Relaxed point defects in TlCdI3 (Pnma)

Each is one defect in a periodic cell, named by the atoms that it adds and removes. Nearby atoms may have rearranged, and its site needn't be the most stable one. Unless it was free, the lattice is the bulk crystal's, which may come from another functional.

Na in place of one Cd atom (Cd11I36NaTl12, charge -1), relaxed in r2SCAN+rVV10:
60
Lattice="10.0791 0 0 0 13.1801 0 0 0 16.2411" pbc="T T T"
I 1.641 7.684 0.135
I 1.597 3.375 0.208
I 1.593 11.995 0.199
Cd 6.686 3.289 0.901
Cd 6.682 7.693 0.942
Cd 6.671 12.099 0.906
I 4.835 1.109 1.816
I 4.782 5.5 1.798
I 4.777 9.882 1.803
Tl 0.647 1.097 2.776
Tl 0.606 5.507 2.8
Tl 0.601 9.869 2.796
I 8.021 3.307 3.481
I 8.013 12.074 3.48
I 7.93 7.684 3.559
I 2.924 3.295 4.615
I 2.968 7.687 4.649
I 2.932 12.081 4.615
Tl 5.671 1.098 5.21
Tl 5.667 5.48 5.251
Tl 5.665 9.894 5.252
I 9.84 1.096 6.352
I 9.852 5.499 6.355
I 9.852 9.879 6.353
Cd 1.681 3.293 7.21
Cd 1.692 7.688 7.226
Cd 1.682 12.082 7.21
I 6.654 3.288 7.932
I 6.654 7.683 7.922
I 6.655 12.082 7.931
I 3.402 1.098 8.287
I 3.41 5.485 8.303
I 3.41 9.891 8.307
Cd 8.373 1.096 9.026
Cd 8.38 5.488 9.008
Cd 8.378 9.884 9.007
I 0.205 3.311 9.851
I 0.22 7.684 9.868
I 0.203 12.061 9.854
Tl 4.373 3.264 11.049
Tl 4.451 7.683 10.986
Tl 4.359 12.113 11.055
I 7.139 1.092 11.635
I 7.154 5.503 11.603
I 7.14 9.871 11.597
I 2.065 1.098 12.63
I 2.082 5.506 12.717
I 2.09 9.865 12.714
Tl 9.554 3.273 13.428
Tl 9.441 7.694 13.405
Tl 9.562 12.104 13.427
I 5.313 3.368 14.488
I 5.26 7.678 14.486
I 5.32 11.994 14.487
Na 3.359 1.083 15.33
Cd 3.365 5.449 15.324
Cd 3.367 9.91 15.327
I 8.455 1.096 16.067
I 8.429 5.54 16.112
I 8.428 9.846 16.116

Na in place of one Cd atom (Cd11I36NaTl12, charge +1), relaxed in r2SCAN+rVV10:
60
Lattice="10.0791 0 0 0 13.1801 0 0 0 16.2411" pbc="T T T"
I 1.724 7.544 0.051
I 1.626 12.005 0.224
Cd 6.664 3.221 1.035
Cd 6.699 7.642 0.996
Cd 6.723 12.026 0.966
I 4.662 5.371 1.649
I 4.806 9.815 1.784
I 4.837 1.047 1.882
Tl 0.715 9.834 2.812
Tl 0.619 1.009 2.867
Tl 0.564 5.51 2.993
I 8.073 12.041 3.511
I 7.983 3.282 3.592
I 7.951 7.631 3.582
I 2.983 7.645 4.613
I 2.901 12.08 4.604
I 2.954 3.275 4.651
Tl 5.664 1.074 5.275
Tl 5.684 5.455 5.288
Tl 5.659 9.906 5.275
I 9.886 1.125 6.384
I 9.898 5.475 6.388
I 9.887 9.907 6.385
Cd 1.711 7.703 7.191
Cd 1.684 12.129 7.224
Cd 1.746 3.297 7.264
I 6.703 7.729 7.865
I 6.725 3.283 7.961
I 6.749 12.081 7.97
I 3.433 9.931 8.21
I 3.45 1.099 8.309
I 3.454 5.516 8.292
Cd 8.485 1.107 9.037
Cd 8.391 5.537 8.964
Cd 8.482 9.881 8.983
I 0.25 3.316 9.94
I 0.289 7.684 9.863
I 0.326 12.181 9.97
Tl 4.484 3.38 10.844
Tl 4.613 11.932 10.847
Tl 4.216 7.853 10.929
I 6.924 5.672 11.44
I 7.073 1.047 11.578
I 7.229 9.839 11.552
I 2.215 5.59 12.597
I 2.034 10.004 12.8
Tl 8.526 3.517 13.346
I 1.505 1.741 13.367
Tl 9.588 7.658 13.455
Tl 9.149 11.954 13.542
I 5.306 3.286 14.423
I 5.475 11.849 14.446
I 5.478 7.809 14.45
Cd 3.668 5.677 15.051
Na 3.688 0.797 15.398
Cd 3.356 9.892 15.363
I 1.525 3.097 15.766
I 8.408 1.086 16.132
I 8.429 5.442 16.235
I 8.512 9.779 16.201

Na in place of one Cd atom (Cd11I36NaTl12, atomic moments summing to 0.7 μB), relaxed in r2SCAN+rVV10:
60
Lattice="10.0791 0 0 0 13.1801 0 0 0 16.2411" pbc="T T T"
I 1.681 7.616 0.103
I 1.614 11.965 0.24
Cd 6.717 12.058 0.928
Cd 6.653 3.248 0.974
Cd 6.659 7.658 0.978
I 4.721 5.431 1.732
I 4.802 9.849 1.794
I 4.844 1.058 1.855
Tl 0.678 1.06 2.78
Tl 0.594 5.458 2.833
Tl 0.654 9.832 2.808
I 8.008 3.283 3.524
I 8.064 12.052 3.489
I 7.964 7.644 3.56
I 2.967 3.273 4.645
I 2.984 7.654 4.627
I 2.925 12.074 4.616
Tl 5.685 1.071 5.236
Tl 5.69 5.463 5.265
Tl 5.679 9.901 5.259
I 9.893 5.495 6.34
I 9.877 1.116 6.362
I 9.877 9.909 6.388
Cd 1.721 3.305 7.241
Cd 1.713 7.697 7.201
Cd 1.693 12.12 7.225
I 6.698 3.274 7.939
I 6.705 7.723 7.877
I 6.732 12.087 7.968
I 3.434 9.923 8.247
I 3.431 1.106 8.319
I 3.45 5.506 8.305
Cd 8.394 5.515 8.947
Cd 8.472 1.118 9.017
Cd 8.463 9.893 9.014
I 0.222 3.345 9.883
I 0.27 7.693 9.853
I 0.301 12.161 9.937
Tl 4.59 11.982 10.915
Tl 4.417 3.332 10.96
Tl 4.284 7.791 10.972
I 6.983 5.614 11.471
I 7.113 1.058 11.581
I 7.204 9.861 11.587
I 2.159 5.551 12.629
I 2.063 9.972 12.763
I 1.609 1.482 13.131
Tl 8.791 3.446 13.38
Tl 9.561 7.678 13.447
Tl 9.348 12.046 13.561
I 5.366 3.309 14.453
I 5.321 7.699 14.482
I 5.402 11.917 14.466
Cd 3.448 5.488 15.192
Cd 3.374 9.884 15.343
Na 3.546 0.911 15.377
I 8.452 1.098 16.117
I 1.614 3.253 16.118
I 8.409 5.494 16.198
I 8.458 9.797 16.159
